Relaxed point defects in Ru6AlOsZr6 (R-3)

Each is one defect in a periodic cell, named by the atoms that it adds and removes. Nearby atoms may have rearranged, and its site needn't be the most stable one. Unless it was free, the lattice is the bulk crystal's, which may come from another functional.

One Zr vacancy (Al4Os4Ru24Zr23), relaxed in r2SCAN:
55
Lattice="6.0436 -3.4893 -7.4429 0 6.9786 -7.4429 6.0436 3.4893 7.4429" pbc="T T T"
Os 6.04 3.533 -12.068
Ru 3.537 4.06 -10.265
Ru 6.911 1.012 -10.238
Ru 7.729 5.457 -10.224
Al 6.034 3.524 -9.323
Ru 5.183 5.982 -8.45
Ru 4.328 1.504 -8.373
Ru 8.639 3 -8.362
Zr 6.893 1.066 -7.518
Zr 3.532 3.947 -7.487
Zr 7.732 5.489 -7.501
Ru 5.154 -1.008 -6.587
Os 6.051 3.502 -6.515
Ru 10.361 4.992 -6.499
Ru 2.575 6.522 -6.511
Zr 0.869 4.557 -5.653
Zr 5.18 5.959 -5.551
Zr 9.595 7.523 -5.613
Zr 7.592 -1.392 -5.531
Zr 8.501 2.948 -5.49
Zr 4.529 1.415 -5.415
Ru 3.47 3.987 -4.66
Ru 7.782 5.513 -4.662
Ru 5.221 -0.929 -3.791
Zr 9.555 0.475 -3.783
Zr 1.71 1.97 -3.801
Zr 6.917 8.045 -3.798
Al 6.029 3.583 -3.723
Zr 10.404 5.039 -3.684
Zr 2.533 6.538 -3.685
Ru 4.249 1.523 -2.76
Ru 8.642 2.996 -2.804
Ru 5.191 6.006 -2.8
Zr 6.805 0.979 -2.149
Zr 3.495 3.998 -1.917
Zr 7.74 5.465 -1.913
Zr 2.606 -0.478 -1.85
Zr 11.241 2.443 -1.845
Zr 4.373 8.519 -1.793
Ru 9.488 0.498 -0.959
Os 6.045 3.479 -0.98
Ru 1.707 2.004 -0.919
Ru 6.931 7.988 -0.947
Al 0.029 0.018 -0.015
Zr 8.574 2.993 0.004
Zr 4.332 1.547 0.053
Zr 5.187 5.929 0.061
Ru 6.897 1.006 0.882
Ru 3.452 4 0.929
Ru 7.799 5.481 0.919
Al 6.051 3.495 1.835
Ru 4.313 1.509 2.793
Ru 8.639 3.001 2.77
Ru 5.183 5.99 2.782
Os 6.054 3.493 4.632

One Ru vacancy (Al4Os4Ru23Zr24), relaxed in r2SCAN:
55
Lattice="6.0436 -3.4893 -7.4429 0 6.9786 -7.4429 6.0436 3.4893 7.4429" pbc="T T T"
Os 6.045 3.477 -12.084
Ru 6.919 0.979 -10.228
Ru 3.452 4.004 -10.248
Ru 7.758 5.477 -10.248
Al 6.051 3.5 -9.301
Ru 4.323 1.509 -8.371
Ru 8.635 2.986 -8.37
Ru 5.179 5.986 -8.384
Zr 6.902 1.061 -7.498
Zr 3.51 3.963 -7.496
Zr 7.733 5.463 -7.496
Os 6.049 3.493 -6.512
Ru 10.361 4.986 -6.507
Ru 2.59 6.479 -6.509
Zr 7.608 -1.522 -5.69
Zr 9.635 7.534 -5.687
Zr 4.386 1.454 -5.561
Zr 0.862 4.523 -5.628
Zr 8.59 3.025 -5.514
Zr 5.191 5.928 -5.526
Ru 6.918 1.008 -4.654
Ru 3.467 3.965 -4.664
Ru 7.793 5.51 -4.666
Zr 9.539 0.478 -3.773
Zr 1.678 1.961 -3.77
Zr 6.911 8.04 -3.794
Zr 5.188 -1.047 -3.682
Al 6.046 3.489 -3.731
Zr 10.413 5.02 -3.655
Zr 2.533 6.51 -3.676
Ru 4.327 1.494 -2.803
Ru 8.653 3.001 -2.773
Ru 5.184 5.987 -2.791
Zr 6.893 1.058 -1.919
Zr 3.514 3.966 -1.929
Zr 7.73 5.456 -1.927
Zr 2.544 -0.479 -1.811
Zr 4.356 8.499 -1.815
Zr 11.236 2.421 -1.677
Ru 9.47 0.494 -0.943
Ru 1.749 2 -0.941
Os 6.053 3.492 -0.927
Ru 6.907 7.971 -0.934
Al 6.058 10.408 -0.009
Zr 4.348 1.536 0.065
Zr 8.585 3.021 0.064
Zr 5.184 5.922 0.065
Ru 6.906 1.004 0.922
Ru 3.447 3.989 0.932
Ru 7.77 5.487 0.931
Al 6.032 3.492 1.87
Ru 4.295 1.496 2.788
Ru 8.623 3.003 2.792
Ru 5.179 5.982 2.825
Os 6.03 3.494 4.671

One Os vacancy (Al4Os3Ru24Zr24), relaxed in r2SCAN:
55
Lattice="6.0436 -3.4893 -7.4429 0 6.9786 -7.4429 6.0436 3.4893 7.4429" pbc="T T T"
Ru 6.905 0.977 -10.24
Ru 3.437 3.999 -10.24
Ru 7.788 5.491 -10.24
Al 6.044 3.489 -9.233
Ru 4.316 1.514 -8.381
Ru 8.619 2.981 -8.381
Ru 5.196 5.973 -8.381
Zr 6.903 1.036 -7.479
Zr 3.49 3.971 -7.479
Zr 7.738 5.46 -7.479
Ru 5.182 -0.977 -6.506
Os 6.044 3.489 -6.505
Ru 10.343 4.977 -6.506
Ru 2.606 6.469 -6.506
Zr 7.676 -1.603 -5.636
Zr 0.817 4.622 -5.636
Zr 9.638 7.449 -5.636
Zr 4.364 1.524 -5.512
Zr 8.586 3.017 -5.512
Zr 5.181 5.927 -5.512
Ru 6.914 0.987 -4.652
Ru 3.441 3.987 -4.652
Ru 7.776 5.494 -4.652
Zr 9.545 0.472 -3.791
Zr 1.68 1.965 -3.791
Zr 6.906 8.03 -3.791
Zr 5.226 -1.133 -3.667
Al 6.044 3.489 -3.715
Zr 10.455 5.093 -3.667
Zr 2.449 6.508 -3.667
Ru 4.326 1.472 -2.79
Ru 8.65 3.01 -2.79
Ru 5.156 5.986 -2.79
Zr 6.906 1.048 -1.921
Zr 3.498 3.963 -1.921
Zr 7.727 5.457 -1.921
Zr 2.554 -0.482 -1.824
Zr 11.228 2.453 -1.824
Zr 4.349 8.497 -1.824
Ru 9.512 0.508 -0.923
Ru 1.728 1.976 -0.923
Os 6.044 3.489 -0.93
Ru 6.891 7.984 -0.923
Zr 4.361 1.522 0.06
Zr 8.589 3.016 0.06
Zr 5.181 5.931 0.06
Ru 6.932 0.993 0.93
Ru 3.438 3.969 0.93
Ru 7.762 5.506 0.93
Al 6.044 3.489 1.854
Ru 4.311 1.485 2.791
Ru 8.646 2.991 2.791
Ru 5.174 5.992 2.791
Os 6.044 3.489 4.644
Al 6.044 3.489 7.373

One Al vacancy (Al3Os4Ru24Zr24), relaxed in r2SCAN:
55
Lattice="6.0436 -3.4893 -7.4429 0 6.9786 -7.4429 6.0436 3.4893 7.4429" pbc="T T T"
Os 6.044 3.489 -12.006
Ru 6.908 0.992 -10.24
Ru 3.449 3.99 -10.24
Ru 7.775 5.486 -10.24
Al 6.044 3.489 -9.303
Ru 4.315 1.49 -8.37
Ru 8.639 2.992 -8.37
Ru 5.177 5.986 -8.37
Zr 6.901 1.047 -7.505
Zr 3.5 3.968 -7.505
Zr 7.73 5.453 -7.505
Ru 5.158 -0.933 -6.486
Os 6.044 3.489 -6.516
Ru 10.316 4.933 -6.486
Ru 2.657 6.467 -6.486
Zr 7.677 -1.579 -5.675
Zr 0.838 4.609 -5.675
Zr 9.616 7.437 -5.675
Zr 4.364 1.524 -5.525
Zr 8.585 3.018 -5.525
Zr 5.181 5.926 -5.525
Ru 6.91 0.991 -4.656
Ru 3.446 3.988 -4.656
Ru 7.774 5.489 -4.656
Zr 9.535 0.461 -3.791
Zr 1.675 1.979 -3.791
Zr 6.92 8.027 -3.791
Zr 5.167 -1.049 -3.652
Al 6.044 3.489 -3.721
Zr 10.412 4.999 -3.652
Zr 2.552 6.517 -3.652
Ru 4.313 1.49 -2.787
Ru 8.641 2.99 -2.787
Ru 5.177 5.988 -2.787
Zr 6.906 1.052 -1.918
Zr 3.502 3.961 -1.918
Zr 7.723 5.455 -1.918
Zr 2.471 -0.459 -1.768
Zr 11.249 2.369 -1.768
Zr 4.411 8.557 -1.768
Ru 9.43 0.512 -0.957
Ru 1.771 2.045 -0.957
Ru 6.929 7.911 -0.957
Os 6.044 3.489 -0.927
Zr 4.357 1.526 0.062
Zr 8.587 3.01 0.062
Zr 5.187 5.932 0.062
Ru 6.91 0.993 0.927
Ru 3.448 3.987 0.927
Ru 7.772 5.488 0.927
Al 6.044 3.489 1.86
Ru 4.313 1.492 2.797
Ru 8.639 2.989 2.797
Ru 5.18 5.987 2.797
Os 6.044 3.489 4.563
